Computed properties of Ti5Te6Se2 (C2/m)

This crystal was modelled from Hf5Te8 (C2/m; itself a constructed crystal) by replacing 25% of the Te by Se in an ordered pattern, then replacing Hf by Ti.

Method
The geometry is from PBEsol (Quantum ESPRESSO, 45 Ry cutoff) under symmetry constraints. Values from the machine-learned potential MACE-MPA-0 follow a separate relaxation.

Computing times, on virtual CPUs of a shared Intel Xeon server
Method | k-points | One run
PBEsol (Quantum ESPRESSO) | 5×5×5 | 5.7 min on 16 CPUs
HSE06 (VASP) | 3×3×3 | not given
MACE-MPA-0 | n/a | under 1 s on 1 CPU
PBEsol+DMFT (w2dynamics) | 6×6×6 | not given
One run is the wall time to compute the 13-atom cell from scratch, at fixed geometry with those k-points, plus any analysis of its bands, orbitals and charges, which differs between methods. DMFT's k-points and times are for primitive cells, which can have fewer atoms, and one run covers its bands and all the iterations of its loop.

The density of states is a broadened average over interpolated bands, and can be 20% or more from the value at the Fermi level itself. The spins were started parallel, and another order may lie lower. A review of the runs doubts the spin moment per atom from HSE06 (VASP), as the run may have ended in a false, metastable or unconverged electronic or spin state.

Structure
Monoclinic, C2/m (No. 12), with a = 12.464 Å, b = 7.608 Å, c = 8.898 Å, β = 132.8°
Te 4i (0.0351, 0, 0.337), 8j (0.2035, 0.263, 0.179)
Se 4i (0.5370, 0, 0.322)
Ti 2a (0, 0, 0), 4h (0, 0.294, 1/2), 4i (0.2606, 0, 0.033)

Properties
Property | Method and value
Formation energy (eV/atom) | PBEsol gives −0.855, MACE-MPA-0 gives −0.872
Spin moment per atom (μB) | PBEsol gives 0.07
Volume per atom (Å³) | PBEsol gives 23.79, MACE-MPA-0 gives 25.49
Bulk modulus (GPa) | MACE-MPA-0 gives 41
Density of states within 0.4 eV of E_F (states/eV per atom) | PBEsol gives 0.72

It has no band gap in PBEsol, and the states at the Fermi level are mainly Ti d. Dynamical mean-field theory (PBEsol+DMFT in w2dynamics; U = 3.7 eV and J = 0.57 eV on Ti d; a static U of 3 eV on Se p and 2 eV on Te p) describes the paramagnet at 600 K. Such results depend on U and J, and some true Mott insulators stay metals. The paramagnet is a Fermi liquid. It has a mass enhancement of 1.4 and no large unscreened d moment.

Stability
At 0 K, MACE-MPA-0 finds no imaginary vibration in a supercell of 52 atoms.